Relaxed surfaces of MgZr8 (Cmcm)

Miller indices refer to the conventional cell with roughly a = 9.7 Å, b = 16.8 Å, c = 5.2 Å. A slab's termination, or an adsorbate's site, needn't be the most stable one. Unless it was free, the lattice is the bulk crystal's, which may come from another functional.

A (110) slab (4 Mg and 32 Zr atoms), relaxed in r2SCAN:
36
Lattice="5.1809 0 0 0 9.6245 0 0 0 29.9752" pbc="T T F"
Mg 1.295 6.444 7.499
Zr 1.295 0.188 7.578
Zr 1.295 3.12 7.613
Zr 3.886 8.084 8.547
Zr 3.886 1.634 8.569
Zr 3.886 4.828 8.588
Zr 1.295 8.07 10.225
Zr 1.295 4.852 10.287
Zr 1.295 1.635 10.366
Zr 3.886 6.493 11.242
Zr 3.886 3.262 11.322
Zr 3.886 9.619 11.307
Zr 1.295 3.269 13.125
Zr 1.295 6.483 13.084
Zr 1.295 9.596 13.051
Zr 3.886 1.668 14.078
Zr 3.886 4.873 14.081
Mg 3.886 8.081 14.098
Mg 1.295 1.544 15.877
Zr 1.295 4.751 15.895
Zr 1.295 7.956 15.897
Zr 3.886 6.355 16.85
Zr 3.886 0.029 16.924
Zr 3.886 3.141 16.891
Zr 1.295 0.005 18.668
Zr 1.295 3.132 18.733
Zr 1.295 6.362 18.654
Zr 3.886 7.989 19.61
Zr 3.886 1.554 19.75
Zr 3.886 4.772 19.688
Zr 1.295 1.541 21.429
Zr 1.295 4.797 21.387
Zr 1.295 7.99 21.406
Zr 3.886 6.505 22.362
Zr 3.886 9.436 22.397
Mg 3.886 3.18 22.476

A (010) slab (4 Mg and 32 Zr atoms), relaxed in r2SCAN with the first 12 atoms held:
36
Lattice="5.1809 0 0 0 9.6992 0 0 0 29.8651" pbc="T T F"
Zr 3.886 0 13.106
Zr 3.886 3.197 13.154
Zr 3.886 6.503 13.154
Mg 1.295 4.85 13.938
Zr 1.295 1.607 14.052
Zr 1.295 8.092 14.052
Zr 3.886 4.85 15.813
Zr 3.886 1.6 15.922
Zr 3.886 8.099 15.922
Zr 1.295 3.25 16.734
Zr 1.295 6.45 16.734
Zr 1.295 0 16.843
Zr 3.886 0 7.631
Zr 3.886 3.208 7.646
Zr 3.886 6.491 7.646
Zr 1.295 1.614 8.457
Zr 1.295 8.085 8.457
Zr 1.295 4.85 8.584
Zr 3.886 1.638 10.304
Zr 3.886 8.061 10.304
Mg 3.886 4.85 10.388
Zr 1.295 0 11.232
Zr 1.295 3.211 11.202
Zr 1.295 6.488 11.202
Zr 3.886 3.224 18.599
Zr 3.886 6.475 18.599
Mg 3.886 0 18.712
Zr 1.295 1.649 19.541
Zr 1.295 4.85 19.516
Zr 1.295 8.05 19.541
Zr 3.886 1.658 21.333
Zr 3.886 8.041 21.333
Zr 3.886 4.85 21.355
Mg 1.295 0 22.297
Zr 1.295 3.36 22.266
Zr 1.295 6.339 22.266

A (061) slab (10 Mg and 80 Zr atoms), relaxed in r2SCAN:
90
Lattice="9.6992 0 0 -4.8496 17.6264 0 0 0 25.3236" pbc="T T F"
Mg 0 12.695 7.499
Zr 0 0.939 7.625
Zr 3.294 0.932 7.705
Zr 6.405 0.932 7.705
Zr -1.597 6.829 7.651
Zr 1.597 6.829 7.651
Zr 4.85 6.89 7.737
Zr -3.27 12.698 7.695
Zr 3.27 12.698 7.695
Mg 4.85 3.671 7.951
Zr 1.53 3.548 8.072
Zr 8.169 3.548 8.072
Zr 3.228 9.443 8.085
Zr 6.471 9.443 8.085
Zr 0 9.466 8.06
Zr -1.683 15.335 8.142
Zr 1.683 15.335 8.142
Zr 4.85 15.333 8.096
Zr 3.211 5.578 9.936
Zr 6.488 5.578 9.936
Zr -1.643 11.394 9.923
Zr 1.643 11.394 9.923
Zr 0 5.534 9.985
Zr 4.85 11.36 10.012
Zr -3.22 17.287 9.993
Mg 0 17.259 9.99
Zr 3.22 17.287 9.993
Zr 3.229 2.308 10.437
Zr 6.47 2.308 10.437
Zr -1.643 8.235 10.413
Zr 1.643 8.235 10.413
Zr 0 14.09 10.386
Zr 0 2.347 10.463
Mg 4.85 8.204 10.519
Zr -3.238 14.081 10.469
Zr 3.238 14.081 10.469
Mg 4.85 4.224 12.386
Zr 0 10.076 12.42
Zr 3.206 10.119 12.411
Zr 6.493 10.119 12.411
Zr -1.609 15.969 12.42
Zr 1.609 15.969 12.42
Zr 1.61 4.176 12.485
Zr 8.089 4.176 12.485
Zr 4.85 15.931 12.47
Zr -1.61 12.803 12.838
Zr 1.61 12.803 12.838
Zr 1.609 1.01 12.904
Zr 4.85 1.048 12.854
Zr 8.091 1.01 12.904
Zr 0 6.902 12.904
Zr 3.206 6.86 12.912
Zr 6.493 6.86 12.912
Mg 4.85 12.755 12.938
Mg 4.85 8.775 14.805
Zr 0 2.889 14.937
Zr 3.238 2.897 14.855
Zr 6.461 2.897 14.855
Zr -1.643 8.743 14.911
Zr 1.643 8.743 14.911
Zr 0 14.632 14.86
Zr -3.229 14.67 14.886
Zr 3.229 14.67 14.886
Zr 4.85 5.618 15.311
Zr 0 11.445 15.339
Zr -1.63 17.319 15.33
Zr 1.63 17.319 15.33
Mg 4.85 17.346 15.334
Zr 1.643 5.585 15.401
Zr 8.056 5.585 15.401
Zr 3.211 11.401 15.387
Zr 6.488 11.401 15.387
Zr 1.683 1.643 17.182
Zr 4.85 1.646 17.227
Zr 8.016 1.643 17.182
Zr 3.228 7.536 17.238
Zr 6.471 7.536 17.238
Zr 0 7.513 17.263
Zr -1.53 13.431 17.251
Zr 1.53 13.431 17.251
Mg 4.85 13.308 17.373
Zr 3.27 4.281 17.628
Zr 6.43 4.281 17.628
Zr 4.85 10.089 17.587
Zr -3.294 16.046 17.618
Zr 3.294 16.046 17.618
Zr -1.597 10.15 17.672
Zr 1.597 10.15 17.672
Zr 0 16.04 17.698
Mg 0 4.284 17.825

A (100) slab (6 Mg and 48 Zr atoms), relaxed in r2SCAN with the first 18 atoms held:
54
Lattice="5.1809 0 0 0 16.6267 0 0 0 27.9487" pbc="T T F"
Zr 1.295 4.562 12.35
Zr 3.886 12.064 12.35
Zr 3.886 0.982 12.402
Zr 3.886 6.433 12.357
Zr 1.295 10.194 12.357
Zr 1.295 15.644 12.402
Zr 1.295 7.331 13.946
Zr 3.886 9.296 13.946
Zr 1.295 1.88 13.992
Zr 3.886 3.751 13.999
Zr 1.295 12.876 13.999
Zr 3.886 14.746 13.992
Zr 3.886 0.934 15.599
Zr 1.295 4.671 15.599
Mg 3.886 6.547 15.599
Mg 1.295 10.08 15.599
Zr 3.886 11.955 15.599
Zr 1.295 15.692 15.599
Zr 3.886 3.847 7.575
Zr 1.295 12.78 7.575
Zr 1.295 1.656 7.667
Zr 1.295 7.221 7.655
Zr 3.886 9.406 7.655
Zr 3.886 14.971 7.667
Zr 1.295 4.565 9.118
Zr 3.886 12.062 9.118
Zr 3.886 0.933 9.191
Zr 3.886 6.418 9.173
Zr 1.295 10.209 9.173
Zr 1.295 15.694 9.191
Zr 3.886 3.647 10.687
Zr 1.295 12.979 10.687
Mg 1.295 1.784 10.773
Zr 1.295 7.349 10.751
Zr 3.886 9.278 10.751
Mg 3.886 14.842 10.773
Zr 1.295 1.84 17.228
Zr 3.886 3.754 17.217
Zr 1.295 7.321 17.218
Zr 3.886 9.306 17.218
Zr 1.295 12.873 17.217
Zr 3.886 14.787 17.228
Zr 3.886 1.049 18.77
Zr 1.295 4.604 18.802
Zr 3.886 6.459 18.806
Zr 1.295 10.167 18.806
Zr 3.886 12.023 18.802
Zr 1.295 15.577 18.77
Zr 3.886 3.931 20.308
Zr 1.295 7.221 20.304
Zr 3.886 9.405 20.304
Zr 1.295 12.696 20.308
Mg 1.295 1.783 20.46
Mg 3.886 14.843 20.46

A (331) slab (10 Mg and 80 Zr atoms), relaxed in r2SCAN:
90
Lattice="9.6245 0 0 4.7372 17.6569 0 0 0 25.2896" pbc="T T F"
Mg 6.296 12.375 7.521
Zr 3.073 0.591 7.61
Zr 6.401 0.617 7.609
Zr 9.623 0.603 7.589
Zr 9.514 12.423 7.624
Zr 4.693 6.468 7.744
Zr 7.948 6.469 7.652
Zr 11.188 6.491 7.692
Zr 12.704 12.491 7.68
Zr 1.595 3.296 7.913
Mg 3.16 9.26 7.869
Zr 9.48 9.143 8.03
Zr 4.706 15.07 8.022
Zr 11.177 15.061 8.01
Zr 4.816 3.21 8.058
Zr 7.99 3.231 8.064
Zr 6.444 9.14 8.065
Zr 7.982 15.046 8.078
Zr 4.679 11.104 9.931
Zr 7.982 11.096 9.941
Zr 11.148 11.161 9.913
Zr 9.477 17.018 9.927
Zr 3.104 5.157 9.986
Zr 6.35 5.2 9.99
Zr 9.598 5.187 9.956
Mg 6.278 16.919 9.986
Zr 12.709 16.975 9.976
Zr 9.677 2.028 10.322
Zr 11.225 7.938 10.348
Zr 3.146 2.01 10.356
Zr 6.393 2.034 10.419
Zr 4.749 7.893 10.424
Zr 8 7.897 10.437
Zr 6.35 13.764 10.357
Zr 9.621 13.827 10.356
Mg 12.815 13.832 10.41
Zr 6.364 9.76 12.435
Zr 9.604 9.763 12.439
Zr 7.988 15.626 12.403
Zr 11.211 15.659 12.427
Mg 1.528 3.833 12.47
Zr 4.75 3.861 12.47
Zr 7.94 3.878 12.464
Zr 3.135 9.755 12.46
Zr 4.709 15.626 12.473
Zr 1.685 0.683 12.825
Zr 4.874 0.699 12.82
Mg 8.096 0.727 12.82
Zr 9.652 6.592 12.817
Zr 11.227 12.463 12.83
Zr 3.151 6.558 12.862
Zr 6.373 6.592 12.887
Zr 4.758 12.454 12.851
Zr 7.998 12.458 12.854
Zr 3.231 2.527 14.87
Zr 6.478 2.55 14.933
Zr 4.741 8.391 14.934
Mg 11.171 8.386 14.88
Zr 8.012 8.454 14.932
Zr 6.362 14.321 14.852
Zr 9.613 14.325 14.866
Zr 12.762 14.279 14.942
Zr 9.571 2.533 14.968
Zr 1.652 5.242 15.314
Mg 8.084 5.298 15.303
Zr 6.38 11.121 15.349
Zr 4.763 17.03 15.334
Zr 8.012 17.017 15.3
Zr 11.258 17.061 15.304
Zr 4.885 5.2 15.362
Zr 3.214 11.056 15.377
Zr 9.683 11.113 15.358
Zr 1.634 1.33 17.226
Zr 4.808 1.351 17.232
Zr 6.38 7.172 17.211
Zr 7.917 13.078 17.224
Zr 9.656 7.147 17.267
Zr 3.185 7.156 17.28
Zr 4.882 13.075 17.259
Zr 8.029 1.264 17.377
Mg 11.202 12.958 17.421
Zr 9.669 15.75 17.545
Zr 11.282 9.726 17.61
Zr 6.414 15.748 17.637
Zr 12.798 15.726 17.597
Zr 3.223 3.943 17.681
Zr 6.552 3.97 17.68
Zr 9.626 3.957 17.701
Zr 4.847 9.794 17.666
Mg 8.066 9.843 17.769

A (221) slab (8 Mg and 64 Zr atoms), relaxed in r2SCAN:
72
Lattice="9.6245 0 0 4.7372 13.325 0 0 0 27.191" pbc="T T F"
Zr 1.579 2.818 7.837
Zr 6.327 12.906 7.773
Zr 4.684 2.886 7.938
Zr 7.978 2.892 7.856
Zr 12.735 12.923 7.874
Zr 9.498 12.959 7.873
Mg 3.154 5.681 8.483
Zr 9.495 5.536 8.649
Zr 6.473 5.512 8.666
Mg 6.278 8.9 8.726
Zr 9.539 8.957 8.805
Zr 12.642 8.995 8.826
Zr 4.751 11.404 9.845
Zr 3.094 1.246 9.932
Zr 6.354 1.336 9.912
Zr 9.602 1.276 9.888
Zr 7.905 11.369 9.864
Zr 11.119 11.406 9.883
Zr 1.609 3.962 10.667
Zr 4.768 3.928 10.802
Zr 8.015 3.92 10.823
Zr 4.683 7.161 10.809
Zr 7.943 7.168 10.82
Zr 11.144 7.191 10.807
Zr 9.578 9.62 11.916
Mg 12.805 9.656 11.899
Zr 6.395 9.616 11.962
Mg 6.271 12.855 12.128
Zr 9.488 12.875 12.107
Zr 12.694 12.917 12.117
Zr 9.695 2.224 12.927
Zr 3.17 2.173 12.99
Zr 6.366 2.2 12.957
Zr 3.12 5.387 13.121
Zr 6.361 5.422 13.114
Zr 9.624 5.438 13.103
Zr 4.738 7.887 14.088
Zr 8 7.903 14.077
Zr 11.241 7.938 14.07
Zr 7.996 11.125 14.234
Zr 11.192 11.152 14.201
Zr 4.667 11.101 14.264
Zr 1.668 0.408 15.074
Zr 4.874 0.45 15.084
Mg 8.091 0.47 15.063
Zr 7.967 3.709 15.229
Mg 1.557 3.669 15.292
Zr 4.784 3.705 15.275
Zr 3.218 6.135 16.384
Zr 6.419 6.157 16.371
Zr 9.678 6.164 16.382
Zr 6.346 9.405 16.368
Zr 9.593 9.397 16.389
Zr 12.753 9.363 16.524
Zr 3.243 1.919 17.308
Zr 9.61 1.921 17.346
Zr 6.457 1.956 17.327
Zr 4.759 12.049 17.303
Zr 8.007 11.989 17.279
Zr 11.268 12.079 17.259
Zr 1.719 4.33 18.365
Zr 4.823 4.368 18.386
Mg 8.083 4.425 18.465
Zr 4.867 7.789 18.542
Zr 7.889 7.813 18.525
Mg 11.208 7.644 18.708
Zr 1.626 0.402 19.317
Zr 4.864 0.366 19.318
Zr 6.384 10.433 19.335
Zr 9.677 10.439 19.253
Zr 8.034 0.419 19.418
Zr 12.783 10.507 19.354

A (041) slab (8 Mg and 64 Zr atoms), relaxed in r2SCAN with the first 24 atoms held:
72
Lattice="9.6992 0 0 -4.8496 13.2846 0 0 0 27.0856" pbc="T T F"
Zr 3.242 0.166 11.789
Zr 6.457 0.166 11.789
Mg 0 0.095 11.878
Zr 0 3.289 12.036
Zr 3.25 3.358 11.951
Zr 6.45 3.358 11.951
Zr -1.6 5.886 12.939
Zr 1.6 5.886 12.939
Zr 4.85 5.954 12.854
Mg 4.85 9.148 13.013
Zr -1.607 9.077 13.101
Zr 1.607 9.077 13.101
Zr -3.197 11.66 14.022
Zr 0 11.69 13.984
Zr 3.197 11.66 14.022
Zr 1.653 1.625 14.111
Zr 4.85 1.595 14.148
Zr 8.046 1.625 14.111
Zr 3.242 4.208 15.031
Zr 6.457 4.208 15.031
Mg 0 4.136 15.12
Zr 3.25 7.399 15.193
Zr 6.45 7.399 15.193
Zr 0 7.33 15.278
Zr 0 3.422 7.751
Zr 3.269 3.447 7.752
Zr 6.43 3.447 7.752
Zr 0 6.667 7.752
Zr 3.29 6.652 7.785
Zr 6.41 6.652 7.785
Mg 4.85 9.374 8.498
Zr -1.528 9.245 8.595
Zr 1.528 9.245 8.595
Zr -1.592 12.649 8.728
Zr 1.592 12.649 8.728
Zr 4.85 12.666 8.8
Zr 1.636 1.819 9.722
Zr 8.063 1.819 9.722
Zr 4.85 1.862 9.7
Zr -1.616 5.048 9.836
Zr 1.616 5.048 9.836
Mg 4.85 5.061 9.839
Zr 3.211 7.64 10.728
Zr 6.488 7.64 10.728
Zr 0 7.664 10.752
Zr -3.201 10.923 10.751
Zr 0 10.889 10.798
Zr 3.201 10.923 10.751
Zr 4.85 9.966 16.184
Zr -1.626 9.887 16.289
Zr 1.626 9.887 16.289
Zr -1.631 13.096 16.34
Zr 1.631 13.096 16.34
Mg 4.85 13.186 16.253
Zr 4.85 2.432 17.208
Zr 1.67 2.441 17.322
Zr 8.03 2.441 17.322
Zr -1.751 5.674 17.278
Zr 1.751 5.674 17.278
Zr 4.85 5.7 17.319
Zr 3.304 8.175 18.268
Zr 6.395 8.175 18.268
Mg 0 8.107 18.417
Zr -3.262 11.514 18.407
Zr 3.262 11.514 18.407
Zr 0 11.498 18.465
Zr 0 0.715 19.236
Zr 3.264 0.793 19.276
Zr 6.435 0.793 19.276
Mg 0 4.015 19.382
Zr 3.33 4.06 19.357
Zr 6.369 4.06 19.357
